Relaxed point defects in Dy2Ru2GaSi3 (P21/m)

Each is one defect in a periodic cell, named by the atoms that it adds and removes. Nearby atoms may have rearranged, and its site needn't be the most stable one. Unless it was free, the lattice is the bulk crystal's, which may come from another functional.

One Dy vacancy (Dy11Ga6Ru12Si18), relaxed in r2SCAN:
47
Lattice="-8.3014 -4.1324 -0.0005 -2.0743 4.1324 8.2973 -6.2271 4.1324 -8.2978" pbc="T T T"
Si -8.298 3.106 -7.694
Dy -14.516 1.031 -6.493
Si -12.466 -1.036 -5.259
Si -8.304 3.102 -5.284
Ru -12.44 1.037 -4.157
Ru -8.318 1.034 -4.16
Ru -8.296 5.164 -4.166
Ru -10.38 -1.006 -4.14
Ru -10.38 3.082 -4.138
Ru -6.235 3.101 -4.126
Si -10.378 1.037 -3.019
Si -6.243 1.033 -3.023
Si -10.376 5.151 -3.027
Si -6.214 5.171 -3.024
Dy -8.296 -1.032 -1.798
Dy -12.458 3.089 -1.805
Dy -8.304 3.098 -1.804
Dy -4.16 3.105 -1.792
Ga -10.376 1.041 -0.577
Si -6.227 1.015 -0.595
Ga -2.062 1.032 -0.598
Ga -10.449 5.166 -0.574
Si -6.239 5.19 -0.592
Ga -6.15 -1.065 0.616
Si -10.358 -1.034 0.608
Ga -14.455 3.138 0.618
Si -10.398 3.104 0.614
Ga -6.225 3.102 0.596
Dy -12.446 1.003 1.803
Dy -8.3 1.029 1.788
Dy -4.14 1.062 1.804
Dy -8.314 5.174 1.785
Si -10.375 -1.036 3.025
Si -6.232 -1.026 3.033
Si -10.381 3.105 3.01
Si -6.23 3.101 3.032
Ru -10.372 1.039 4.118
Ru -6.234 1.035 4.131
Ru -6.24 5.166 4.134
Ru -8.303 -1.024 4.172
Ru -8.312 3.098 4.167
Ru -4.148 3.099 4.172
Si -4.152 5.185 5.245
Si -8.307 1.038 5.289
Dy -6.222 3.115 6.472
Dy -2.068 3.11 6.491
Si -8.3 1.036 7.678
